Relaxed structures from a DFT study of the etch step *ZrF4 + *O + HF(g) + HF(g) → *ZrF4-F + *O-H + HF(g) (HF splitting its H-F bond over ZrF4 and O, with a second HF as the proton's relay) on fluorinated monoclinic ZrO2(-111), with 18.0 F per nm²

They can include metastable forms, forms that only their symmetry keeps from distorting, and reference structures, such as a clean host or a free molecule. Many lattices were held, and may come from another functional. Learned potentials proposed many of the starting structures, and made any amorphous part.

A slab (49 F, 1 H, 48 O and 36 Zr atoms), relaxed in r2SCAN+rVV10 with the first 48 atoms held:
134
Lattice="11.9703 0 0 -4.9808 11.1149 0 0 0 27.5" pbc="T T F"
F 9.416 1.998 6.005
F 3.769 5.708 6.004
F -1.879 9.416 6
F 6.556 1.361 6.582
F 0.907 5.067 6.582
F 7.224 8.771 6.582
F 2.499 2.951 6.812
F 8.819 6.657 6.812
F 3.168 10.36 6.813
F -0.054 2.424 6.918
F 6.268 6.127 6.92
F 0.618 9.832 6.919
F 1.662 0.015 7.116
F 7.983 3.722 7.116
F 2.332 7.427 7.116
F 10.669 0.321 7.457
F 5.018 4.027 7.456
F -0.633 7.733 7.457
Zr 9.733 2.516 7.792
Zr 4.082 6.221 7.793
Zr -1.568 9.925 7.79
O 4.276 0.652 7.855
O -1.375 4.358 7.854
O 4.945 8.062 7.856
Zr 6.382 0.217 8.083
Zr 0.73 3.923 8.081
Zr 7.05 7.628 8.082
Zr 3.832 2.529 8.253
Zr -1.818 6.235 8.253
Zr 4.502 9.94 8.254
F 8.421 0.907 8.529
F 2.77 4.612 8.528
F -2.88 8.319 8.529
Zr 0.496 0.382 8.725
Zr 6.815 4.087 8.724
Zr 1.165 7.793 8.724
F 1.828 2.098 8.913
F 8.149 5.802 8.914
F 2.499 9.507 8.915
O 5.924 2.207 8.965
O 0.273 5.912 8.964
O 6.593 9.617 8.966
O -0.662 2.122 9.224
O 5.658 5.827 9.225
O 0.008 9.533 9.225
O 8.57 3.279 9.473
O 2.92 6.984 9.473
O -2.73 10.69 9.473
O 3.856 2.97 10.187
O -1.806 6.674 10.195
O 4.522 10.376 10.221
O 6.667 0.242 10.536
O 0.996 3.941 10.487
O 7.325 7.65 10.55
O 0.223 0.288 10.846
O 6.548 3.992 10.839
O 0.9 7.716 10.838
Zr 5.56 2.012 11.119
Zr -0.092 5.73 11.107
Zr 6.202 9.449 11.189
O 4.242 0.464 11.291
Zr -0.287 2.362 11.315
O -1.398 4.168 11.31
O 4.923 7.864 11.331
Zr 0.395 9.786 11.337
Zr 6.05 6.067 11.354
Zr 8.606 3.54 11.53
Zr 2.958 7.243 11.544
Zr -2.694 10.945 11.545
O 9.726 1.74 11.56
O 4.084 5.438 11.577
O -1.574 9.15 11.578
Zr 2.768 3.889 11.719
Zr 8.465 0.17 11.815
Zr -2.884 7.585 11.761
O 1.763 1.92 12.022
O 8.114 5.584 12.073
O 2.472 9.323 12.051
O 1.664 5.666 12.323
O 7.321 1.957 12.385
O -3.967 9.378 12.4
O 4.444 2.915 12.65
O -1.16 6.641 12.661
O 5.135 10.327 12.767
O -0.285 2.614 13.406
O 6.103 6.357 13.426
O 0.467 10.121 13.391
O 2.65 0.104 13.672
O 9.015 3.698 13.655
O 3.28 7.408 13.655
O 2.388 3.723 13.87
F 6.451 3.85 13.873
O -3.224 7.371 13.907
F 0.85 7.571 13.935
F 0.165 0.147 14.024
O 8.113 0.053 14.008
Zr 1.518 1.836 14.116
Zr 2.206 9.266 14.123
Zr 7.837 5.493 14.202
F 5.537 1.347 14.336
F -0.03 5.035 14.285
F 6.287 8.709 14.414
Zr 4.446 3.388 14.59
Zr -1.129 7.11 14.592
Zr 7.54 2.081 14.727
Zr 1.993 5.747 14.757
Zr -3.611 9.383 14.807
O -1.503 8.989 14.899
Zr 5.254 10.706 14.886
Zr -1.319 3.521 15.019
O 4.063 5.262 15.008
Zr 4.934 7.088 15.105
Zr -0.696 10.847 15.121
O 9.702 1.671 15.289
F 4.014 9.106 15.259
F 3.269 1.9 15.422
F -2.252 5.548 15.385
F 0.386 2.273 15.743
F 1.054 9.638 15.749
F 8.146 3.737 15.829
F 6.669 5.935 15.785
F 5.753 3.049 16.036
F 0.205 6.663 16.032
F 2.771 7.158 16.012
F -2.697 10.802 16.037
F 6.873 10.254 16.091
H 9.583 1.438 16.25
F 1.778 4.567 16.245
F 7.349 1.093 16.319
F -3.604 8.145 16.273
F 4.586 10.923 16.713
F 4.693 0.32 16.865
F -1.276 3.722 16.898
F 5.292 7.676 16.867
